Relaxed structures: Nb4WSe10

Biaxial strain was applied to Nb4WSe10 in the (0001) plane. Positive strain is tensile. The atoms and the rest of the lattice relaxed, so that the only stress is the imposed one.

Nb4WSe10 (R3m), relaxed in rVV10:
{"group": "R3m", "cell": {"a": 3.476, "c": 96.557}, "sites": [["Nb", "3a", 0, 0, 0.0032], ["Nb", "3a", 0, 0, 0.2029], ["Nb", "3a", 0, 0, 0.6031], ["Nb", "3a", 0, 0, 0.8027], ["Se", "3a", 0, 0, 0.1184], ["Se", "3a", 0, 0, 0.1537], ["Se", "3a", 0, 0, 0.3189], ["Se", "3a", 0, 0, 0.3542], ["Se", "3a", 0, 0, 0.5185], ["Se", "3a", 0, 0, 0.5538], ["Se", "3a", 0, 0, 0.7192], ["Se", "3a", 0, 0, 0.7533], ["Se", "3a", 0, 0, 0.9187], ["Se", "3a", 0, 0, 0.954], ["W", "3a", 0, 0, 0.4029]]}

Nb4WSe10 (R3m), -3% biaxial strain in the (0001) plane, relaxed in r2SCAN+rVV10:
{"group": "R3m", "cell": {"a": 3.328, "c": 97.633}, "sites": [["Nb", "3a", 0, 0, 0.1972], ["Nb", "3a", 0, 0, 0.3969], ["Nb", "3a", 0, 0, 0.797], ["Nb", "3a", 0, 0, 0.9969], ["Se", "3a", 0, 0, 0.0461], ["Se", "3a", 0, 0, 0.0812], ["Se", "3a", 0, 0, 0.2469], ["Se", "3a", 0, 0, 0.2808], ["Se", "3a", 0, 0, 0.4462], ["Se", "3a", 0, 0, 0.4813], ["Se", "3a", 0, 0, 0.646], ["Se", "3a", 0, 0, 0.6811], ["Se", "3a", 0, 0, 0.8463], ["Se", "3a", 0, 0, 0.8814], ["W", "3a", 0, 0, 0.5972]]}

Nb4WSe10 (R3m), -3% biaxial strain in the (0001) plane, relaxed in rVV10:
{"group": "R3m", "cell": {"a": 3.372, "c": 98.188}, "sites": [["Nb", "3a", 0, 0, 0.0032], ["Nb", "3a", 0, 0, 0.2029], ["Nb", "3a", 0, 0, 0.6031], ["Nb", "3a", 0, 0, 0.8028], ["Se", "3a", 0, 0, 0.1184], ["Se", "3a", 0, 0, 0.1539], ["Se", "3a", 0, 0, 0.3187], ["Se", "3a", 0, 0, 0.3542], ["Se", "3a", 0, 0, 0.5185], ["Se", "3a", 0, 0, 0.554], ["Se", "3a", 0, 0, 0.719], ["Se", "3a", 0, 0, 0.7533], ["Se", "3a", 0, 0, 0.9186], ["Se", "3a", 0, 0, 0.9541], ["W", "3a", 0, 0, 0.4028]]}

Nb4WSe10 (R3m), -1.5% biaxial strain in the (0001) plane, relaxed in r2SCAN+rVV10:
{"group": "R3m", "cell": {"a": 3.38, "c": 96.996}, "sites": [["Nb", "3a", 0, 0, 0.0032], ["Nb", "3a", 0, 0, 0.2029], ["Nb", "3a", 0, 0, 0.6031], ["Nb", "3a", 0, 0, 0.8028], ["Se", "3a", 0, 0, 0.1187], ["Se", "3a", 0, 0, 0.1536], ["Se", "3a", 0, 0, 0.319], ["Se", "3a", 0, 0, 0.3539], ["Se", "3a", 0, 0, 0.5188], ["Se", "3a", 0, 0, 0.5537], ["Se", "3a", 0, 0, 0.7193], ["Se", "3a", 0, 0, 0.753], ["Se", "3a", 0, 0, 0.9189], ["Se", "3a", 0, 0, 0.9538], ["W", "3a", 0, 0, 0.4028]]}

Nb4WSe10 (R3m), -1.5% biaxial strain in the (0001) plane, relaxed in rVV10:
{"group": "R3m", "cell": {"a": 3.424, "c": 97.359}, "sites": [["Nb", "3a", 0, 0, 0.1972], ["Nb", "3a", 0, 0, 0.3969], ["Nb", "3a", 0, 0, 0.7971], ["Nb", "3a", 0, 0, 0.9968], ["Se", "3a", 0, 0, 0.0459], ["Se", "3a", 0, 0, 0.0813], ["Se", "3a", 0, 0, 0.2467], ["Se", "3a", 0, 0, 0.2809], ["Se", "3a", 0, 0, 0.4461], ["Se", "3a", 0, 0, 0.4815], ["Se", "3a", 0, 0, 0.6458], ["Se", "3a", 0, 0, 0.6812], ["Se", "3a", 0, 0, 0.8462], ["Se", "3a", 0, 0, 0.8816], ["W", "3a", 0, 0, 0.5971]]}

Nb4WSe10 (R3m), +1.5% biaxial strain in the (0001) plane, relaxed in r2SCAN+rVV10:
{"group": "R3m", "cell": {"a": 3.483, "c": 95.697}, "sites": [["Nb", "3a", 0, 0, 0.1973], ["Nb", "3a", 0, 0, 0.397], ["Nb", "3a", 0, 0, 0.7971], ["Nb", "3a", 0, 0, 0.9967], ["Se", "3a", 0, 0, 0.0464], ["Se", "3a", 0, 0, 0.081], ["Se", "3a", 0, 0, 0.247], ["Se", "3a", 0, 0, 0.2804], ["Se", "3a", 0, 0, 0.4465], ["Se", "3a", 0, 0, 0.4812], ["Se", "3a", 0, 0, 0.6461], ["Se", "3a", 0, 0, 0.6807], ["Se", "3a", 0, 0, 0.8467], ["Se", "3a", 0, 0, 0.8813], ["W", "3a", 0, 0, 0.597]]}

Nb4WSe10 (R3m), +1.5% biaxial strain in the (0001) plane, relaxed in rVV10:
{"group": "R3m", "cell": {"a": 3.528, "c": 95.768}, "sites": [["Nb", "3a", 0, 0, 0.0032], ["Nb", "3a", 0, 0, 0.2029], ["Nb", "3a", 0, 0, 0.603], ["Nb", "3a", 0, 0, 0.8027], ["Se", "3a", 0, 0, 0.1184], ["Se", "3a", 0, 0, 0.1536], ["Se", "3a", 0, 0, 0.3189], ["Se", "3a", 0, 0, 0.3541], ["Se", "3a", 0, 0, 0.5186], ["Se", "3a", 0, 0, 0.5538], ["Se", "3a", 0, 0, 0.7192], ["Se", "3a", 0, 0, 0.7534], ["Se", "3a", 0, 0, 0.9187], ["Se", "3a", 0, 0, 0.9539], ["W", "3a", 0, 0, 0.403]]}

Nb4WSe10 (R3m), +3% biaxial strain in the (0001) plane, relaxed in r2SCAN+rVV10:
{"group": "R3m", "cell": {"a": 3.534, "c": 94.967}, "sites": [["Nb", "3a", 0, 0, 0.0033], ["Nb", "3a", 0, 0, 0.2028], ["Nb", "3a", 0, 0, 0.6031], ["Nb", "3a", 0, 0, 0.8026], ["Se", "3a", 0, 0, 0.1187], ["Se", "3a", 0, 0, 0.1532], ["Se", "3a", 0, 0, 0.3194], ["Se", "3a", 0, 0, 0.3539], ["Se", "3a", 0, 0, 0.5188], ["Se", "3a", 0, 0, 0.5534], ["Se", "3a", 0, 0, 0.7196], ["Se", "3a", 0, 0, 0.7531], ["Se", "3a", 0, 0, 0.9191], ["Se", "3a", 0, 0, 0.9536], ["W", "3a", 0, 0, 0.403]]}

Nb4WSe10 (R3m), +3% biaxial strain in the (0001) plane, relaxed in rVV10:
{"group": "R3m", "cell": {"a": 3.58, "c": 95.007}, "sites": [["Nb", "3a", 0, 0, 0.1973], ["Nb", "3a", 0, 0, 0.3969], ["Nb", "3a", 0, 0, 0.7972], ["Nb", "3a", 0, 0, 0.9967], ["Se", "3a", 0, 0, 0.0461], ["Se", "3a", 0, 0, 0.0812], ["Se", "3a", 0, 0, 0.2466], ["Se", "3a", 0, 0, 0.2807], ["Se", "3a", 0, 0, 0.4463], ["Se", "3a", 0, 0, 0.4814], ["Se", "3a", 0, 0, 0.6459], ["Se", "3a", 0, 0, 0.681], ["Se", "3a", 0, 0, 0.8465], ["Se", "3a", 0, 0, 0.8816], ["W", "3a", 0, 0, 0.597]]}

Nb4WSe10 (R3m), +3% biaxial strain in the (0001) plane, other dimensions held, relaxed in r2SCAN+rVV10:
{"group": "R3m", "cell": {"a": 3.534, "c": 96.335}, "sites": [["Nb", "3a", 0, 0, 0.0033], ["Nb", "3a", 0, 0, 0.2028], ["Nb", "3a", 0, 0, 0.6031], ["Nb", "3a", 0, 0, 0.8026], ["Se", "3a", 0, 0, 0.1189], ["Se", "3a", 0, 0, 0.153], ["Se", "3a", 0, 0, 0.3196], ["Se", "3a", 0, 0, 0.3537], ["Se", "3a", 0, 0, 0.5191], ["Se", "3a", 0, 0, 0.5532], ["Se", "3a", 0, 0, 0.7198], ["Se", "3a", 0, 0, 0.7528], ["Se", "3a", 0, 0, 0.9193], ["Se", "3a", 0, 0, 0.9534], ["W", "3a", 0, 0, 0.403]]}

Nb4WSe10 (R3m), +3% biaxial strain in the (0001) plane, other dimensions held, relaxed in rVV10:
{"group": "R3m", "cell": {"a": 3.58, "c": 96.555}, "sites": [["Nb", "3a", 0, 0, 0.1973], ["Nb", "3a", 0, 0, 0.397], ["Nb", "3a", 0, 0, 0.7972], ["Nb", "3a", 0, 0, 0.9967], ["Se", "3a", 0, 0, 0.0463], ["Se", "3a", 0, 0, 0.081], ["Se", "3a", 0, 0, 0.2469], ["Se", "3a", 0, 0, 0.2804], ["Se", "3a", 0, 0, 0.4466], ["Se", "3a", 0, 0, 0.4812], ["Se", "3a", 0, 0, 0.6461], ["Se", "3a", 0, 0, 0.6807], ["Se", "3a", 0, 0, 0.8467], ["Se", "3a", 0, 0, 0.8814], ["W", "3a", 0, 0, 0.597]]}
